Relaxed surfaces of TiFeSi2Co4 (P4/mmm)

Miller indices refer to the conventional cell with roughly a = 4.0 Å, c = 5.7 Å. A slab's termination, or an adsorbate's site, needn't be the most stable one. Unless it was free, the lattice is the bulk crystal's, which may come from another functional.

A (112) slab (20 Co, 5 Fe, 10 Si and 5 Ti atoms, net moment 31 μB), relaxed in RPBE:
40
Lattice="5.7669 0 0 0 8.1016 0 0 0 22.838" pbc="T T F"
Ti 0 3.993 7.258
Fe 0 8.001 7.345
Si 2.883 3.97 7.4
Si 2.883 8.031 7.36
Co 1.488 1.944 7.498
Co 4.279 1.944 7.498
Co 1.519 6.009 7.531
Co 4.248 6.009 7.531
Si 0 1.933 9.35
Si 0 5.987 9.347
Ti 2.883 1.936 9.389
Co 1.404 3.99 9.414
Co 4.363 3.99 9.414
Co 1.436 7.978 9.404
Co 4.331 7.978 9.404
Fe 2.883 5.973 9.457
Co 1.417 1.943 11.419
Co 4.35 1.943 11.419
Fe 0 3.942 11.419
Si 2.883 3.942 11.419
Co 1.417 5.941 11.419
Co 4.35 5.941 11.419
Ti 0 7.993 11.419
Si 2.883 7.993 11.419
Fe 2.883 1.911 13.381
Co 1.404 3.894 13.424
Co 4.363 3.894 13.424
Ti 2.883 5.949 13.449
Co 1.436 8.008 13.434
Co 4.331 8.008 13.434
Si 0 1.897 13.491
Si 0 5.952 13.488
Co 1.519 1.875 15.307
Co 4.248 1.875 15.307
Co 1.488 5.94 15.341
Co 4.279 5.94 15.341
Si 2.883 3.914 15.438
Fe 0 7.985 15.494
Si 2.883 7.955 15.478
Ti 0 3.891 15.58

A (112) slab with Cl added as an adsorbate (1 Cl, 40 Co, 10 Fe, 20 Si and 10 Ti atoms, net moment 62.8 μB), relaxed in RPBE with the first 48 atoms held:
81
Lattice="5.7669 8.1016 0 -5.7669 8.1016 0 0 0 22.838" pbc="T T F"
Ti 0 3.993 6.008
Ti 0 12.094 6.008
Si -2.883 8.031 6.11
Fe 0 8.001 6.095
Si 2.883 8.031 6.11
Si -2.883 12.072 6.15
Si 2.883 12.072 6.15
Fe 0 16.103 6.095
Co -4.279 10.046 6.248
Co -1.488 10.046 6.248
Co 1.488 10.046 6.248
Co 4.279 10.046 6.248
Co -4.248 6.009 6.281
Co -1.519 6.009 6.281
Co 1.519 6.009 6.281
Co 4.248 6.009 6.281
Si 0 1.933 8.1
Si 0 5.987 8.097
Ti -2.883 10.037 8.139
Si 0 10.034 8.1
Ti 2.883 10.037 8.139
Si 0 14.089 8.097
Co -1.404 3.99 8.164
Co 1.404 3.99 8.164
Fe -2.883 5.973 8.207
Fe 2.883 5.973 8.207
Co -4.331 7.978 8.154
Co -1.436 7.978 8.154
Co 1.436 7.978 8.154
Co 4.331 7.978 8.154
Co -1.404 12.092 8.164
Co 1.404 12.092 8.164
Fe 0 3.942 10.169
Co -1.417 5.941 10.169
Co 1.417 5.941 10.169
Si -2.883 7.993 10.169
Ti 0 7.993 10.169
Si 2.883 7.993 10.169
Co -4.35 10.045 10.169
Co -1.417 10.045 10.169
Co 1.417 10.045 10.169
Co 4.35 10.045 10.169
Si -2.883 12.044 10.169
Fe 0 12.044 10.169
Si 2.883 12.044 10.169
Co -1.417 14.043 10.169
Co 1.417 14.043 10.169
Ti 0 16.095 10.169
Fe -2.885 10.009 12.122
Fe 2.885 10.009 12.122
Si 0 1.899 12.236
Co -1.403 3.889 12.166
Co 1.403 3.889 12.166
Si 0 5.948 12.222
Ti -2.878 5.95 12.213
Ti 2.878 5.95 12.213
Co -4.336 7.992 12.201
Co -1.435 8.012 12.176
Co 1.434 8.011 12.176
Co 4.336 7.992 12.201
Si 0 10.004 12.245
Co -1.406 12.003 12.189
Co 1.406 12.003 12.189
Si 0 14.038 12.22
Co -1.446 5.93 14.083
Co 1.445 5.93 14.082
Co -4.242 9.97 14.052
Co -1.529 9.98 14.055
Co 1.529 9.979 14.055
Co 4.242 9.97 14.052
Co -1.466 14.06 14.104
Co 1.467 14.06 14.103
Si -2.852 7.947 14.217
Si 2.852 7.946 14.217
Fe 0 7.986 14.238
Si -2.912 12.009 14.159
Si 2.912 12.009 14.159
Ti 0 3.883 14.34
Fe 0 16.137 14.252
Ti 0 11.928 14.393
Cl -0.001 13.644 16.101

A (112) slab with Cl added as an adsorbate (1 Cl, 40 Co, 10 Fe, 20 Si and 10 Ti atoms, net moment 62.6 μB), relaxed in RPBE with the first 48 atoms held:
81
Lattice="5.7669 8.1016 0 -5.7669 8.1016 0 0 0 22.838" pbc="T T F"
Ti 0 3.993 6.008
Ti 0 12.094 6.008
Si -2.883 8.031 6.11
Fe 0 8.001 6.095
Si 2.883 8.031 6.11
Si -2.883 12.072 6.15
Si 2.883 12.072 6.15
Fe 0 16.103 6.095
Co -4.279 10.046 6.248
Co -1.488 10.046 6.248
Co 1.488 10.046 6.248
Co 4.279 10.046 6.248
Co -4.248 6.009 6.281
Co -1.519 6.009 6.281
Co 1.519 6.009 6.281
Co 4.248 6.009 6.281
Si 0 1.933 8.1
Si 0 5.987 8.097
Ti -2.883 10.037 8.139
Si 0 10.034 8.1
Ti 2.883 10.037 8.139
Si 0 14.089 8.097
Co -1.404 3.99 8.164
Co 1.404 3.99 8.164
Fe -2.883 5.973 8.207
Fe 2.883 5.973 8.207
Co -4.331 7.978 8.154
Co -1.436 7.978 8.154
Co 1.436 7.978 8.154
Co 4.331 7.978 8.154
Co -1.404 12.092 8.164
Co 1.404 12.092 8.164
Fe 0 3.942 10.169
Co -1.417 5.941 10.169
Co 1.417 5.941 10.169
Si -2.883 7.993 10.169
Ti 0 7.993 10.169
Si 2.883 7.993 10.169
Co -4.35 10.045 10.169
Co -1.417 10.045 10.169
Co 1.417 10.045 10.169
Co 4.35 10.045 10.169
Si -2.883 12.044 10.169
Fe 0 12.044 10.169
Si 2.883 12.044 10.169
Co -1.417 14.043 10.169
Co 1.417 14.043 10.169
Ti 0 16.095 10.169
Si 0 1.909 12.227
Co -1.408 3.889 12.184
Co 1.408 3.889 12.184
Si 0 5.946 12.243
Ti -2.885 5.951 12.189
Ti 2.885 5.951 12.189
Co -4.337 8.02 12.196
Co -1.432 8 12.178
Co 1.432 8 12.178
Co 4.337 8.02 12.196
Fe -2.889 10.011 12.155
Si 0 10 12.216
Fe 2.889 10.011 12.155
Co -1.401 12.002 12.163
Co 1.401 12.002 12.163
Si 0 14.048 12.228
Co -1.471 9.977 14.044
Co 1.471 9.977 14.044
Co -1.504 5.931 14.091
Co 1.504 5.931 14.091
Co -4.265 9.952 14.08
Co 4.265 9.952 14.08
Co -1.489 14.043 14.084
Co 1.489 14.043 14.084
Si -2.856 7.958 14.213
Fe 0 7.971 14.247
Si 2.856 7.958 14.213
Si -2.85 12.012 14.158
Si 2.85 12.012 14.158
Ti 0 11.994 14.339
Fe 0 16.015 14.25
Ti 0 3.955 14.362
Cl 0 2.207 16.054

A (112) slab (40 Co, 10 Fe, 20 Si and 10 Ti atoms, net moment 62.1 μB), relaxed in RPBE with the first 48 atoms held:
80
Lattice="5.7669 8.1016 0 -5.7669 8.1016 0 0 0 22.838" pbc="T T F"
Ti 0 3.993 6.008
Ti 0 12.094 6.008
Si -2.883 8.031 6.11
Fe 0 8.001 6.095
Si 2.883 8.031 6.11
Si -2.883 12.072 6.15
Si 2.883 12.072 6.15
Fe 0 16.103 6.095
Co -4.279 10.046 6.248
Co -1.488 10.046 6.248
Co 1.488 10.046 6.248
Co 4.279 10.046 6.248
Co -4.248 6.009 6.281
Co -1.519 6.009 6.281
Co 1.519 6.009 6.281
Co 4.248 6.009 6.281
Si 0 1.933 8.1
Si 0 5.987 8.097
Ti -2.883 10.037 8.139
Si 0 10.034 8.1
Ti 2.883 10.037 8.139
Si 0 14.089 8.097
Co -1.404 3.99 8.164
Co 1.404 3.99 8.164
Fe -2.883 5.973 8.207
Fe 2.883 5.973 8.207
Co -4.331 7.978 8.154
Co -1.436 7.978 8.154
Co 1.436 7.978 8.154
Co 4.331 7.978 8.154
Co -1.404 12.092 8.164
Co 1.404 12.092 8.164
Fe 0 3.942 10.169
Co -1.417 5.941 10.169
Co 1.417 5.941 10.169
Si -2.883 7.993 10.169
Ti 0 7.993 10.169
Si 2.883 7.993 10.169
Co -4.35 10.045 10.169
Co -1.417 10.045 10.169
Co 1.417 10.045 10.169
Co 4.35 10.045 10.169
Si -2.883 12.044 10.169
Fe 0 12.044 10.169
Si 2.883 12.044 10.169
Co -1.417 14.043 10.169
Co 1.417 14.043 10.169
Ti 0 16.095 10.169
Fe -2.883 10.013 12.13
Fe 2.883 10.013 12.129
Si 0 1.897 12.241
Co -1.403 3.894 12.172
Co 1.403 3.894 12.172
Ti -2.885 5.948 12.199
Ti 2.885 5.948 12.199
Si 0 5.951 12.237
Co -4.332 8.007 12.184
Co -1.435 8.007 12.183
Co 1.435 8.007 12.183
Co 4.332 8.007 12.184
Si 0 9.998 12.24
Co -1.402 11.996 12.173
Co 1.403 11.996 12.173
Si 0 14.054 12.239
Co -1.49 5.94 14.091
Co 1.49 5.94 14.091
Co -4.245 9.976 14.055
Co -1.52 9.976 14.055
Co 1.52 9.975 14.055
Co 4.246 9.975 14.055
Co -1.493 14.039 14.093
Co 1.493 14.039 14.092
Si -2.882 7.955 14.229
Fe 0 7.982 14.244
Si 2.882 7.955 14.229
Si -2.884 12.015 14.187
Si 2.884 12.015 14.187
Fe 0 16.083 14.245
Ti 0 3.89 14.327
Ti 0 11.991 14.329
